Relaxed surfaces of Sr2BeSi2O7 (P-421m)

Miller indices refer to the conventional cell with roughly a = 7.6 Å, c = 5.1 Å. A slab's termination, or an adsorbate's site, needn't be the most stable one. Unless it was free, the lattice is the bulk crystal's, which may come from another functional.

A (201) slab (8 Be, 56 O, 16 Si and 16 Sr atoms), relaxed in r2SCAN:
96
Lattice="7.5776 0 0 0 12.9127 0 0 0 27.9792" pbc="T T F"
O 6.426 1.362 7.778
O 7.003 4.128 8.06
O 6.605 8.013 8.278
Sr 5.245 5.561 8.547
Si 6.444 2.697 8.59
Be 0.499 8.58 8.693
O 0.71 10.057 8.78
Sr 6.711 12.06 8.787
O 4.177 7.75 9.145
O 1.504 7.421 9.221
O 4.949 3.108 9.309
Si 5.55 8.694 9.274
O 5.078 10.213 9.369
O 1.2 0.156 9.573
Sr 2.6 11.125 9.618
Be 3.907 2.04 9.771
O 4.44 0.583 9.943
Sr 1.083 4.905 9.857
O 7.463 2.531 9.961
Si 2.83 7.621 10.146
O 2.464 2.426 10.341
Si 1.09 1.478 10.425
O 6.305 5.653 10.734
O 6.232 8.334 10.796
O 3.072 6.196 10.923
O 2.798 8.936 11.078
Si 4.891 0.245 11.46
O 6.287 12.331 11.487
Si 6.178 6.94 11.67
O 3.721 12.06 11.935
O 0.672 1.245 12.002
Sr 6.227 3.42 11.975
Sr 4.895 9.906 12.108
O 4.798 1.528 12.433
O 0.897 4.526 12.412
Be 3.605 6.143 12.51
O 1.233 11.601 12.52
Be 7.576 12.689 12.468
O 7.496 7.004 12.687
O 4.921 7.129 12.668
Sr 2.457 2.644 12.983
Sr 1.26 9.153 13.005
O 4.136 4.645 13.101
Si 2.663 11.921 13.213
Si 0.923 5.816 13.359
O 2.343 6.602 13.471
O 6.534 9.934 13.855
O 3.159 10.526 13.931
O 6.947 12.648 14.048
O 2.746 0.327 14.124
O 6.132 3.66 14.508
Si 4.712 4.446 14.62
Si 6.451 11.253 14.766
O 0.347 5.617 14.879
Sr 5.049 1.108 14.974
Sr 6.245 7.618 14.996
O 1.132 3.132 15.311
O 3.707 3.258 15.293
Be 7.394 4.119 15.469
O 1.01 8.734 15.546
Be 3.787 10.485 15.511
O 5.022 11.574 15.459
O 4.685 5.735 15.567
Sr 1.107 0.356 15.871
Sr 2.438 6.842 16.005
O 4.461 9.016 15.977
O 7.51 11.114 16.044
Si 2.389 3.322 16.31
Si 1.102 10.016 16.519
O 2.498 10.844 16.492
O 6.586 1.326 16.901
O 6.861 4.066 17.056
O 2.443 1.928 17.183
O 2.516 4.609 17.245
O 6.253 7.836 17.638
Si 4.879 8.783 17.555
Si 6.619 2.641 17.834
O 3.674 7.73 18.018
O 0.651 9.678 18.036
Sr 4.871 5.357 18.123
Be 0.119 8.222 18.208
O 4.989 10.106 18.406
Sr 6.389 12.05 18.361
O 1.289 0.048 18.61
Si 1.762 1.568 18.705
O 1.16 7.154 18.671
O 0.388 2.512 18.835
O 5.293 2.841 18.758
O 4.499 0.205 19.2
Sr 2.922 11.115 19.192
Be 4.288 1.682 19.286
Sr 1.457 4.7 19.432
Si 2.655 7.565 19.389
O 2.816 2.249 19.701
O 3.214 6.133 19.92
O 2.637 8.9 20.201

A (201) slab (8 Be, 56 O, 16 Si and 16 Sr atoms), relaxed in r2SCAN:
96
Lattice="7.5776 0 0 0 12.9127 0 0 0 29.6912" pbc="T T F"
O 5.155 1.521 8.064
O 6.146 5.894 8.525
O 6.84 8.601 9.034
Sr 6.171 3.628 9.208
Si 5.076 0.624 9.356
Si 6.288 7.144 9.461
O 6.308 12.436 9.538
O 3.759 12.432 9.597
Sr 5.151 10.152 9.662
O 0.95 4.332 10.25
O 4.867 7.447 10.332
O 1.268 11.688 10.264
Be 7.453 12.317 10.53
O 4.957 1.706 10.573
Be 3.877 6.286 10.628
Sr 2.642 2.66 10.702
O 7.409 6.797 10.719
Sr 1.129 9.138 10.667
O 4.421 4.804 10.781
Si 2.747 12.055 10.869
Si 0.97 5.659 11.133
O 2.383 6.554 11.053
O 3.295 10.645 11.555
O 6.539 10.051 11.656
O 2.677 0.409 11.862
O 7.067 12.641 12.031
O 6.335 3.664 12.336
Si 4.956 4.478 12.303
O 0.664 5.451 12.738
Si 6.454 11.274 12.689
O 3.795 3.386 12.807
Sr 6.338 7.687 12.813
Sr 5.05 1.174 12.862
O 4.844 5.805 13.215
Be 3.792 10.534 13.239
O 1.312 2.913 13.307
Be 0.035 3.997 13.293
O 1.06 8.711 13.277
O 5.025 11.622 13.372
Sr 2.512 6.761 13.692
O 4.518 9.118 13.798
Sr 1.277 0.421 13.874
O 7.477 11.022 13.963
Si 2.721 3.211 14.072
O 2.474 10.814 14.245
Si 1.102 9.924 14.331
O 6.579 1.262 14.749
O 3.218 1.835 14.805
O 7.007 3.979 14.886
O 2.79 4.553 14.942
O 6.263 7.914 15.446
Si 4.891 8.804 15.36
Si 6.51 2.604 15.619
O 3.688 7.705 15.728
Sr 5.066 5.394 15.818
O 0.729 9.61 15.893
Sr 6.301 11.967 16
O 1.236 7.106 16.319
Be 3.824 1.818 16.398
O 5.101 2.902 16.384
O 4.849 10.016 16.414
O 1.056 0.01 16.476
Be 0.003 8.194 16.452
Sr 1.261 4.641 16.829
O 0.007 2.429 16.884
Sr 2.549 11.04 16.879
O 4.452 0.364 16.953
Si 2.665 7.453 17.002
Si 1.167 1.337 17.388
O 2.547 2.151 17.356
O 3.279 6.087 17.66
O 6.466 5.405 17.829
O 2.75 8.677 18.035
O 7.084 8.082 18.136
Si 4.759 0.156 18.559
O 6.172 12.174 18.639
Si 6.536 6.673 18.822
O 0.632 1.011 18.91
Sr 6.431 3.155 18.989
Sr 4.918 9.589 19.024
O 3.621 11.931 18.972
O 1.168 4.109 19.119
Be 0.088 12.442 19.063
Be 3.664 6.41 19.161
O 4.739 1.483 19.441
O 5.057 7.039 19.427
O 1.078 11.28 19.359
Sr 1.362 8.575 20.029
O 7.548 6.295 20.094
O 2.519 6.292 20.153
Si 2.499 11.584 20.231
Si 1.287 5.191 20.335
Sr 2.382 2.186 20.483
O 3.051 10.127 20.657
O 2.357 12.833 21.166
O 1.366 4.293 21.627

A (101) slab (6 Be, 42 O, 12 Si and 12 Sr atoms), relaxed in r2SCAN:
72
Lattice="7.5776 0 0 0 9.206 0 0 0 29.6902" pbc="T T F"
O 6.299 0.128 7.709
Sr 6.519 7.085 8.072
O 1.055 7.357 8.88
Si 6.39 0.989 9.023
O 6.906 2.513 9.066
O 4.589 7.625 9.566
O 4.931 1 9.888
Be 3.939 9.002 9.885
O 7.473 0.237 10.128
Si 1.081 8.231 10.181
Sr 5.11 3.489 10.314
O 6.288 5.887 10.53
O 2.472 9.11 10.462
Sr 1.131 2.406 10.891
O 3.748 5.521 10.924
Si 4.905 6.699 10.862
O 1.228 4.827 11.362
Be 0.026 5.91 11.61
O 0.668 7.473 11.591
O 6.53 2.862 12.077
Si 2.687 4.917 12.058
O 3.233 3.366 12.24
O 4.852 7.589 12.204
Sr 6.376 0.289 12.413
Sr 2.526 8.396 13.002
O 6.917 5.388 13.091
O 1.065 1.162 13.184
Si 6.483 3.836 13.347
O 2.755 5.843 13.371
Be 3.81 2.809 13.742
O 4.449 1.26 13.781
O 5.075 3.822 14.175
Si 1.116 2.022 14.537
O 0.01 3.275 14.458
Sr 5.021 6.349 14.464
O 2.522 2.809 14.803
O 6.311 8.915 14.887
Si 4.905 0.497 15.153
Sr 1.233 5.375 15.226
O 3.798 8.45 15.232
O 1.286 7.903 15.515
O 0.66 1.259 15.909
Be 0.021 8.915 15.948
O 6.543 5.882 16.319
Si 2.694 7.889 16.343
O 4.854 1.356 16.506
O 3.128 6.337 16.599
Sr 6.315 3.329 16.688
Sr 2.587 2.23 17.278
O 1.063 4.136 17.486
O 7.022 8.358 17.45
Si 6.476 6.807 17.632
O 2.741 8.863 17.613
O 4.457 4.252 18.099
Be 3.815 5.815 18.081
O 5.017 6.898 18.328
Sr 4.92 0.113 18.799
Si 1.116 5.026 18.828
O 7.537 6.204 18.767
O 6.261 2.615 19.228
O 2.499 5.838 19.16
Sr 1.322 8.235 19.376
Si 4.87 3.494 19.509
O 3.685 2.281 19.562
O 1.142 1.518 19.802
Be 0.15 2.722 19.805
O 0.8 4.1 20.125
O 3.117 0.006 20.624
Si 2.602 1.53 20.667
O 4.844 4.368 20.81
Sr 2.73 4.639 21.618
O 2.51 2.39 21.981

A (100) slab (4 Be, 28 O, 8 Si and 8 Sr atoms), relaxed in r2SCAN:
48
Lattice="5.2278 0 0 0 7.5776 0 0 0 31.7762" pbc="T T F"
O 0.872 0.481 7.747
Sr 2.592 6.752 8.583
Si 0.201 1.164 9.017
O 3.833 1.082 9.133
O 0.806 2.594 9.553
O 0.827 0.099 10.25
Be 0.264 3.65 10.498
O 0.851 5.096 10.655
O 3.796 6.49 11.098
Si 0.172 6.496 11.206
Sr 2.737 1.299 11.307
O 4.394 3.217 11.563
Sr 2.606 5.076 12.715
O 0.806 6.817 12.684
Si 5.064 2.644 12.946
O 1.436 2.733 12.898
O 4.361 1.227 13.325
Be 5.216 7.505 13.959
O 4.45 3.709 14.068
O 4.335 6.235 14.63
O 1.425 4.82 15.062
Si 5.053 4.849 15.13
O 0.857 0.604 15.231
Sr 2.547 2.501 15.222
O 4.37 4.393 16.546
Si 0.175 1.06 16.646
Sr 2.681 6.29 16.554
O 3.803 1.031 16.714
O 0.893 2.446 17.146
O 0.778 7.498 17.708
Be 0.012 3.716 17.818
O 0.867 5.016 18.451
Si 0.164 6.433 18.831
O 3.792 6.522 18.878
Sr 2.621 1.287 19.062
O 4.422 3.028 19.092
O 0.834 7.006 20.213
Sr 2.491 5.088 20.469
Si 5.055 2.707 20.57
O 1.432 2.702 20.678
O 4.376 1.307 21.121
Be 4.964 7.439 21.278
O 4.401 3.888 21.526
O 4.421 6.383 22.223
O 1.395 4.871 22.644
Si 5.026 4.953 22.759
Sr 2.636 2.963 23.193
O 4.356 4.27 24.029

A (110) slab (4 Be, 28 O, 8 Si and 8 Sr atoms), relaxed in r2SCAN with the first 20 atoms held:
48
Lattice="5.2278 0 0 0 10.7164 0 0 0 26.3819" pbc="T T F"
Sr 2.561 2.679 11.226
O 0.879 6.709 11.677
O 0.879 9.365 11.677
Be 0 0 12.142
Be 0 5.358 12.142
O 0.879 1.351 12.607
O 0.879 4.007 12.607
Sr 2.561 8.037 13.058
Si 0.185 2.679 13.262
O 3.812 2.679 13.324
O 4.349 5.823 13.493
O 4.349 10.252 13.493
Sr 2.667 0.916 14.821
O 0.79 2.679 14.821
Sr 2.667 4.442 14.821
O 1.415 6.54 14.821
Si 5.043 6.478 14.821
O 4.437 8.037 14.821
O 1.415 9.535 14.821
Si 5.043 9.596 14.821
Sr 2.65 2.679 7.833
O 4.07 0.615 8.182
O 4.07 4.744 8.182
O 1.311 1.186 9.323
O 1.311 4.173 9.323
O 0.934 8.037 9.401
Si 4.933 1.109 9.45
Si 4.933 4.25 9.45
O 4.388 2.679 9.598
Sr 2.58 6.247 9.627
Sr 2.58 9.828 9.627
O 4.336 0.443 10.822
O 4.336 4.916 10.822
Si 0.255 8.037 10.879
O 3.857 8.037 10.863
O 3.777 2.679 16.203
O 4.338 5.892 16.166
O 4.338 10.182 16.166
Si 0.124 2.679 16.406
Sr 2.579 8.037 16.65
O 0.767 1.316 17.042
O 0.767 4.042 17.042
Be 0.201 5.422 17.21
Be 0.201 10.652 17.21
O 0.803 6.707 17.981
O 0.803 9.368 17.981
Si 0.025 8.037 18.385
O 3.763 8.037 18.754
